Relaxed surfaces of Zr3W3Te10Sb4 (R3m)

Miller indices refer to the conventional cell with roughly a = 14.0 Å, c = 8.6 Å. A slab's termination, or an adsorbate's site, needn't be the most stable one. Unless it was free, the lattice is the bulk crystal's, which may come from another functional.

A (02-21) slab (12 Sb, 30 Te, 9 W and 9 Zr atoms), relaxed in r2SCAN+rVV10 with the first 25 atoms held:
60
Lattice="9.9115 0 0 -0.0175 9.9114 0 0 0 29.8738" pbc="T T F"
Te 3.277 6.622 12.428
W 9.898 0.014 12.462
Sb 3.311 3.271 12.456
Te 6.572 3.334 12.507
Sb 6.629 6.595 12.456
Te 2.428 0.049 14.047
Te 7.384 0.045 14.043
Te 9.862 2.527 14.043
Te 9.849 7.483 14.047
W 4.942 1.63 14.082
Zr 1.498 4.984 14.064
W 8.273 4.966 14.082
Zr 4.912 8.404 14.064
Zr 9.886 0.026 15.599
Te 3.368 3.328 15.717
Sb 6.574 3.332 15.713
Te 6.572 6.538 15.717
Sb 3.311 6.589 15.78
Te 4.911 0.04 16.521
Te 9.862 5.001 16.521
Sb 1.691 1.631 17.411
Te 8.251 1.658 17.384
W 4.942 4.961 17.418
Sb 8.266 8.218 17.411
Te 1.616 8.281 17.463
Sb 1.751 1.457 7.531
Sb 8.44 8.158 7.531
Te 1.468 8.429 7.578
Te 4.881 2.374 8.854
Te 7.529 5.027 8.854
Te 2.216 5.09 8.873
Te 4.808 7.686 8.873
Zr 6.421 0.028 9.207
Zr 9.878 3.49 9.207
W 3.255 0.06 9.306
W 9.84 6.657 9.306
Zr 4.92 4.983 10.464
Te 1.596 1.648 10.842
Sb 8.28 1.628 10.77
Sb 1.593 8.304 10.831
Te 8.249 8.312 10.842
Te 4.895 0.07 11.635
Te 9.832 5.017 11.635
Te 2.443 4.969 18.912
Te 4.929 7.46 18.912
W -0.002 6.594 18.966
W 3.3 9.901 18.966
Te 4.925 2.552 19.113
Zr 0.007 3.37 19.051
Te 7.351 4.982 19.113
Zr 6.524 9.899 19.051
W 9.88 0.032 19.755
Zr 4.777 5.125 20.479
Sb 1.804 8.093 20.572
Te 1.804 1.641 20.797
Te 8.256 8.105 20.797
Sb 8.239 1.67 21.051
Te 4.825 0.006 21.362
Te 9.896 5.087 21.362
Te 3.372 6.528 22.449

A (11-20) slab (8 Sb, 20 Te, 6 W and 6 Zr atoms), relaxed in r2SCAN+rVV10:
40
Lattice="8.5785 0 0 2.873 8.1046 0 0 0 29.0109" pbc="T T F"
Te 1.463 3.72 7.562
Sb 4.081 7.129 7.999
Zr 9.723 6.455 8.701
Te 7.592 1.202 8.78
W 1.802 1.489 8.866
Te 4.365 2.902 9.142
Te 7.161 4.936 9.213
Sb 5.664 0.032 10.893
Zr 4.823 5.256 10.928
Te 2.742 0.025 11.019
Sb 9.403 2.643 11.106
W 6.575 2.726 11.061
Te 1.939 5.305 11.075
Te 4.234 2.974 12.757
Te 7.077 5.008 12.755
Te 7.598 1.339 13.307
Sb 3.816 6.781 13.315
W 1.883 1.345 13.39
Zr 9.419 6.672 13.393
Te 9.948 3.992 14.528
Te 7.095 8.044 14.482
Zr 3.693 2.62 15.618
W 7.609 5.398 15.621
Sb 6.669 2.729 15.696
Te 4.746 5.392 15.704
Te 1.351 0.955 16.256
Te 9.96 7.026 16.254
Te 4.792 1.253 17.936
Sb 6.55 6.695 17.905
W 3.722 6.778 17.95
Te 8.468 4.078 17.992
Zr 7.676 1.203 18.083
Sb 2.812 4.084 18.117
Te 1.435 0.884 19.798
Te 10.091 6.954 19.869
W 7.528 5.541 20.145
Te 4.739 5.255 20.231
Zr 3.997 2.403 20.31
Sb 6.933 3.076 21.012
Te 7.188 7.772 21.449

A (02-21) slab (12 Sb, 30 Te, 9 W and 9 Zr atoms), relaxed in r2SCAN+rVV10 with the first 20 atoms held:
60
Lattice="9.9115 0 0 -0.0175 9.9114 0 0 0 29.0038" pbc="T T F"
W 9.898 0.014 12.49
Sb 3.311 3.271 12.483
Te 6.572 3.334 12.535
Te 3.277 6.622 12.456
Sb 6.629 6.595 12.483
Te 2.428 0.049 14.075
Te 7.384 0.045 14.07
W 4.942 1.63 14.109
Te 9.862 2.527 14.07
Zr 1.498 4.984 14.091
W 8.273 4.966 14.109
Te 9.849 7.483 14.075
Zr 4.912 8.404 14.091
Zr 9.886 0.026 15.627
Te 3.368 3.328 15.744
Sb 6.574 3.332 15.741
Te 6.572 6.538 15.744
Sb 3.311 6.589 15.807
Te 4.911 0.04 16.548
Te 9.862 5.001 16.548
Te 8.407 1.502 7.339
Sb 1.903 1.487 7.397
Sb 8.41 8.006 7.397
Te 1.48 8.417 7.492
W 4.775 5.128 8.183
Te 4.826 2.442 8.709
Te 2.139 5.069 8.663
Te 7.46 5.081 8.709
Te 4.829 7.764 8.663
Zr 6.547 0.105 9.097
Zr 9.8 3.365 9.097
W 3.219 0.059 9.26
W 9.84 6.692 9.26
Zr 4.923 4.979 10.717
Te 1.586 1.639 10.824
Sb 1.592 8.305 10.8
Te 8.257 8.322 10.824
Sb 8.264 1.645 10.881
Te 4.922 0.085 11.559
Te 9.818 4.99 11.559
Te 8.23 1.679 17.419
Sb 1.737 1.606 17.469
W 4.923 4.98 17.476
Sb 8.291 8.172 17.469
Te 1.607 8.29 17.467
Te 2.425 4.893 18.897
Te 5.005 7.478 18.897
Zr 6.543 0.005 19.047
Zr 9.901 3.369 19.047
W 0.064 6.512 18.966
W 3.382 9.836 18.966
Te 4.91 2.535 19.181
Te 7.368 4.997 19.181
Zr 4.775 5.127 20.397
Sb 2.348 7.551 20.539
Te 1.662 1.391 20.737
Te 8.506 8.247 20.737
Sb 8.753 1.157 21.147
Te 0.006 5.048 21.393
Te 4.845 9.897 21.393

A (10-10) slab (12 Sb, 30 Te, 9 W and 9 Zr atoms), relaxed in r2SCAN+rVV10 with the first 24 atoms held:
60
Lattice="8.5988 0 0 0 14.0045 0 0 0 27.1283" pbc="T T F"
Te 1.335 3.498 11.545
Te 2.83 7.002 11.543
Sb 8.53 7.002 11.543
Te 1.335 10.507 11.545
Te 7.068 1.751 12.55
Te 7.068 12.254 12.55
Sb 1.934 0 12.874
W 4.762 0 12.864
W 7.629 4.645 12.904
Sb 4.8 4.654 12.899
Sb 4.8 9.351 12.899
W 7.629 9.359 12.904
Zr 0.824 2.416 14.19
Te 6.68 7.002 14.161
Zr 0.824 11.588 14.19
Te 3.814 2.268 14.276
Zr 3.69 7.002 14.333
Te 3.814 11.737 14.276
Te 1.335 5.248 14.577
Te 1.335 8.756 14.577
Sb 5.664 0 15.586
Te 8.563 0 15.586
Te 7.068 3.504 15.587
Te 7.068 10.5 15.587
Te 3.774 3.28 7.463
Te 3.774 10.725 7.463
Sb 2.04 0 7.552
Te 1.265 5.218 8.494
Te 1.265 8.787 8.494
Sb 7.677 2.228 8.596
Sb 7.677 11.777 8.596
Sb 5.156 7.002 8.652
W 7.814 7.002 8.971
W 1.743 2.298 9.051
W 1.743 11.706 9.051
Zr 3.68 4.596 10.063
Te 6.697 4.664 10.127
Te 6.697 9.341 10.127
Zr 3.68 9.408 10.063
Te 0.851 0 10.31
Zr 6.54 0 10.259
Te 4.199 1.724 10.525
Te 4.199 12.281 10.525
Te 4.162 5.241 16.72
Te 4.162 8.764 16.72
W 1.852 7.002 16.768
Sb 7.677 7.002 16.793
W 4.713 2.387 16.863
W 4.713 11.618 16.863
Sb 1.92 2.526 17.312
Sb 1.92 11.478 17.312
Te 3.589 0 18.057
Zr 6.599 4.75 18.166
Zr 6.599 9.255 18.166
Zr 0.585 0 18.278
Te 0.974 5.003 18.466
Te 0.974 9.002 18.466
Te 6.807 1.939 18.702
Te 6.807 12.065 18.702
Te 6.19 7.002 19.932

A (21-31) slab (12 Sb, 30 Te, 9 W and 9 Zr atoms), relaxed in r2SCAN+rVV10 with the first 24 atoms held:
60
Lattice="8.5785 0 0 0.0203 14.0293 0 0 0 27.1309" pbc="T T F"
Te 7.121 3.437 11.486
Te 5.658 7.039 11.541
Sb 8.584 7.047 11.545
Te 7.136 10.451 11.482
Te 1.405 1.682 12.499
Te 1.415 12.207 12.497
Sb 3.808 9.308 12.848
Zr 3.749 13.988 12.754
Sb 6.692 0.035 12.877
Zr 0.876 4.553 12.897
Sb 3.839 4.697 12.902
W 0.941 9.36 12.877
W 7.642 2.348 14.199
Te 1.956 7.044 14.161
W 4.789 7.001 14.239
Zr 7.693 11.57 14.15
Te 4.776 11.676 14.211
Te 4.809 2.301 14.276
Te 7.131 5.196 14.516
Te 7.136 8.701 14.522
Te 1.411 3.445 15.527
Te 1.415 10.459 15.531
Sb 2.858 0.04 15.59
Te 8.51 0.033 15.586
Sb 6.235 0.23 7.363
Te 6.974 4.798 8.188
Te 6.858 8.802 8.365
Sb 0.881 1.941 8.709
Sb 0.995 11.968 8.711
Zr 0.574 6.937 8.773
Sb 3.645 7.154 8.827
Zr 6.669 11.623 8.889
W 6.729 2.164 9.022
Te 1.829 4.483 9.806
Zr 4.776 4.572 10.084
Te 1.899 9.38 10.098
W 4.755 9.364 10.237
Te 4.239 1.681 10.326
Te 4.258 12.158 10.308
W 1.889 13.958 10.305
Te 7.683 13.958 10.272
Te 4.244 5.223 16.542
Te 4.314 8.675 16.577
Zr 6.63 6.918 16.837
W 3.731 2.386 16.878
Sb 0.982 7.045 16.861
Sb 6.674 2.402 16.988
Zr 3.711 11.573 16.994
Sb 6.735 11.569 17.268
W 1.847 9.362 18.033
Te 4.988 0.038 18.122
W 7.769 14.002 18.087
Zr 1.862 4.553 18.198
Te 1.299 12.155 18.54
Te 1.366 1.635 18.572
Te 7.491 4.733 18.599
Te 7.701 9.162 18.56
Te 4.08 3.35 19.479
Te 2.128 7.102 19.618
Te 3.815 10.337 19.629
